Relaxed point defects in Ag5Au4 (I4/mmm)

Each is one defect in a periodic cell, named by the atoms that it adds and removes. Nearby atoms may have rearranged, and its site needn't be the most stable one. Unless it was free, the lattice is the bulk crystal's, which may come from another functional.

One Ag vacancy (Ag29Au24), relaxed in r2SCAN:
53
Lattice="8.7307 0 -4.1016 0 -8.7307 -4.1016 -8.7307 8.7307 -4.1016" pbc="T T T"
Ag 1.466 -1.437 -10.267
Ag -1.439 1.459 -10.26
Ag 2.907 -5.82 -8.194
Ag 5.81 -5.821 -8.192
Au -0.01 -2.885 -8.219
Ag 2.903 -2.916 -8.194
Ag 5.812 -2.915 -8.193
Au -5.81 0.034 -8.207
Au -2.893 -0.001 -8.213
Ag 0.014 0.006 -8.217
Au 2.9 0 -8.209
Ag -2.956 2.896 -8.207
Au 0.007 2.892 -8.217
Au -0.005 5.847 -8.195
Au -4.364 -1.48 -6.155
Ag -1.451 -1.451 -6.152
Ag -1.453 1.45 -6.159
Ag -7.229 1.5 -6.212
Au -4.368 1.472 -6.172
Ag 1.455 1.455 -6.152
Ag -4.404 4.324 -6.185
Au -7.259 4.364 -6.167
Au -1.488 4.35 -6.166
Au 1.467 4.369 -6.156
Ag 4.362 4.362 -6.152
Au -4.37 7.24 -6.166
Ag -1.455 7.281 -6.159
Au 4.364 -7.259 -6.138
Ag 1.5 -7.229 -6.093
Au -1.48 -4.364 -6.15
Au 1.472 -4.368 -6.133
Ag 4.324 -4.404 -6.119
Au 7.24 -4.37 -6.139
Ag 1.45 -1.453 -6.146
Au 4.35 -1.488 -6.139
Ag 7.281 -1.455 -6.146
Au 4.369 1.467 -6.149
Ag 0.018 -8.713 -4.102
Au 0.034 -5.81 -4.098
Ag 2.896 -2.956 -4.098
Au -0.001 -2.893 -4.091
Ag 5.804 -2.927 -4.102
Au -2.885 -0.01 -4.086
Ag 0.006 0.014 -4.088
Au 2.892 0.007 -4.088
Au 5.847 -0.005 -4.11
Ag -5.82 2.907 -4.11
Ag -2.916 2.903 -4.11
Au 0 2.9 -4.096
Ag -5.821 5.81 -4.113
Ag -2.915 5.812 -4.112
Ag 1.459 -1.439 -2.045
Ag -1.437 1.466 -2.038

One Au vacancy (Ag30Au23), relaxed in r2SCAN:
53
Lattice="8.7307 0 -4.1016 0 -8.7307 -4.1016 -8.7307 8.7307 -4.1016" pbc="T T T"
Ag -1.451 -1.447 -10.252
Ag 1.473 -1.434 -10.276
Ag -1.453 1.447 -10.252
Ag 2.911 -5.822 -8.198
Ag 5.821 -5.817 -8.203
Au -0.003 -2.896 -8.197
Ag 2.914 -2.908 -8.209
Ag 5.819 -2.912 -8.198
Ag -8.707 0 -8.2
Au -2.956 0.001 -8.207
Ag 0.002 0 -8.212
Au 2.897 -0.001 -8.224
Ag -5.811 2.863 -8.2
Ag -2.919 2.901 -8.203
Au -0.006 2.9 -8.201
Ag -2.908 5.816 -8.205
Au 0.025 5.858 -8.204
Ag -4.368 -4.355 -6.159
Au 7.264 -4.37 -6.151
Ag 1.455 -1.453 -6.153
Au -4.387 -1.44 -6.185
Ag -1.46 -1.447 -6.16
Ag -7.259 1.436 -6.171
Au -4.382 1.445 -6.179
Ag -1.459 1.447 -6.159
Ag 1.454 1.453 -6.157
Au 4.364 1.471 -6.153
Au -7.251 4.364 -6.154
Ag -4.369 4.365 -6.153
Au -1.477 4.373 -6.157
Au 1.479 4.374 -6.16
Ag 1.475 -7.297 -6.127
Au 4.346 -7.286 -6.121
Au -1.474 -4.369 -6.149
Au 1.475 -4.372 -6.147
Ag 4.36 -4.375 -6.145
Au 4.364 -1.472 -6.147
Au -4.384 7.285 -6.127
Au 0.024 -5.86 -4.096
Au -0.004 -2.902 -4.105
Ag 2.912 -2.908 -4.092
Au -2.892 -0.001 -4.102
Ag 0.002 0.001 -4.097
Au 2.887 0 -4.082
Au 5.823 0.001 -4.097
Ag -5.818 2.909 -4.111
Ag -2.91 2.912 -4.102
Au -0.001 2.897 -4.109
Ag -2.921 5.83 -4.106
Ag -5.812 5.867 -4.105
Ag -1.442 -1.451 -2.045
Ag 1.474 -1.437 -2.029
Ag -1.443 1.451 -2.045
